Relaxed crystal structures

GdNbO4 (C2/c), relaxed in r2SCAN:
{"group": "I2/a", "cell": {"a": 5.359, "b": 11.12, "c": 5.127, "beta": 94.04}, "sites": [["Gd", "4e", 0.25, 0.1214, 0], ["Nb", "4e", 0.25, 0.6428, 0], ["O", "8f", 0.0928, 0.5409, 0.754], ["O", "8f", 0.0056, 0.7174, 0.2025]]}

GdVO4 (Ia-3d), relaxed in r2SCAN:
{"group": "Ia-3d", "cell": {"a": 12.483}, "sites": [["Gd", "24c", 0.125, 0, 0.25], ["V", "24d", 0.375, 0, 0.25], ["O", "96h", -0.0368, 0.0636, 0.1661]]}

Gd4NiSi3O13 (P63), relaxed in r2SCAN:
{"group": "P6_3", "cell": {"a": 9.293, "c": 6.728}, "sites": [["Ni", "2b", "1/3", "2/3", 0.0192], ["Gd", "2b", "1/3", "2/3", 0.5114], ["Gd", "6c", 0.2272, 0.9877, 0.2581], ["Si", "6c", 0.4012, 0.3751, 0.2541], ["O", "6c", 0.3186, 0.4923, 0.2296], ["O", "6c", 0.5993, 0.4686, 0.2978], ["O", "6c", 0.3785, 0.2647, 0.0564], ["O", "6c", 0.2909, 0.2364, 0.4216], ["O", "2a", 0, 0, 0.1892]]}

Gd4NiGe3O13 (P63), relaxed in r2SCAN:
{"group": "P6_3", "cell": {"a": 9.484, "c": 6.808}, "sites": [["Ni", "2b", "1/3", "2/3", 0.0158], ["Gd", "2b", "1/3", "2/3", 0.5068], ["Gd", "6c", 0.2236, 0.9886, 0.2593], ["Ge", "6c", 0.4017, 0.3793, 0.2539], ["O", "6c", 0.3034, 0.4924, 0.2253], ["O", "6c", 0.6103, 0.4746, 0.3003], ["O", "6c", 0.3837, 0.2632, 0.046], ["O", "6c", 0.2793, 0.2271, 0.4245], ["O", "2a", 0, 0, 0.1901]]}

GdScTeO6 (P321), relaxed in r2SCAN:
{"group": "P321", "cell": {"a": 8.878, "c": 5.134}, "sites": [["Gd", "3e", 0.3842, 0, 0], ["Sc", "3f", 0.7136, 0, 0.5], ["Te", "1a", 0, 0, 0], ["Te", "2d", "1/3", "2/3", 0.4904], ["O", "6g", 0.1113, 0.9066, 0.7849], ["O", "6g", 0.4639, 0.8686, 0.7013], ["O", "6g", 0.5409, 0.7764, 0.2784]]}

GdInTeO6 (P321), relaxed in BEEF-vdW:
{"group": "P321", "cell": {"a": 9.122, "c": 5.2}, "sites": [["Gd", "3e", 0.3815, 0, 0], ["In", "3f", 0.713, 0, 0.5], ["Te", "1a", 0, 0, 0], ["Te", "2d", "1/3", "2/3", 0.4985], ["O", "6g", 0.1148, 0.9112, 0.7877], ["O", "6g", 0.4617, 0.8663, 0.7118], ["O", "6g", 0.5377, 0.7679, 0.2843]]}

GdScWO6 (P321), relaxed in BEEF-vdW:
{"group": "P321", "cell": {"a": 8.965, "c": 5.136}, "sites": [["Gd", "3e", 0.3781, 0, 0], ["Sc", "3f", 0.7091, 0, 0.5], ["W", "1a", 0, 0, 0], ["W", "2d", "1/3", "2/3", 0.4928], ["O", "6g", 0.1108, 0.9071, 0.7825], ["O", "6g", 0.4645, 0.8679, 0.7041], ["O", "6g", 0.5405, 0.7762, 0.2797]]}

GdTiTaO6 (P212121), relaxed in r2SCAN:
{"group": "P2_12_12_1", "cell": {"a": 11.015, "b": 7.42, "c": 5.26}, "sites": [["Gd", "4a", 0.0452, 0.2531, 0.794], ["Ta", "4a", 0.1378, 0.9926, 0.2878], ["Ti", "4a", 0.1491, 0.5075, 0.2881], ["O", "4a", 0.9746, 0.0398, 0.481], ["O", "4a", 0.9715, 0.4584, 0.4943], ["O", "4a", 0.2092, 0.0647, 0.6304], ["O", "4a", 0.2113, 0.4376, 0.6247], ["O", "4a", 0.1438, 0.2506, 0.1946], ["O", "4a", 0.1187, 0.7473, 0.4198]]}
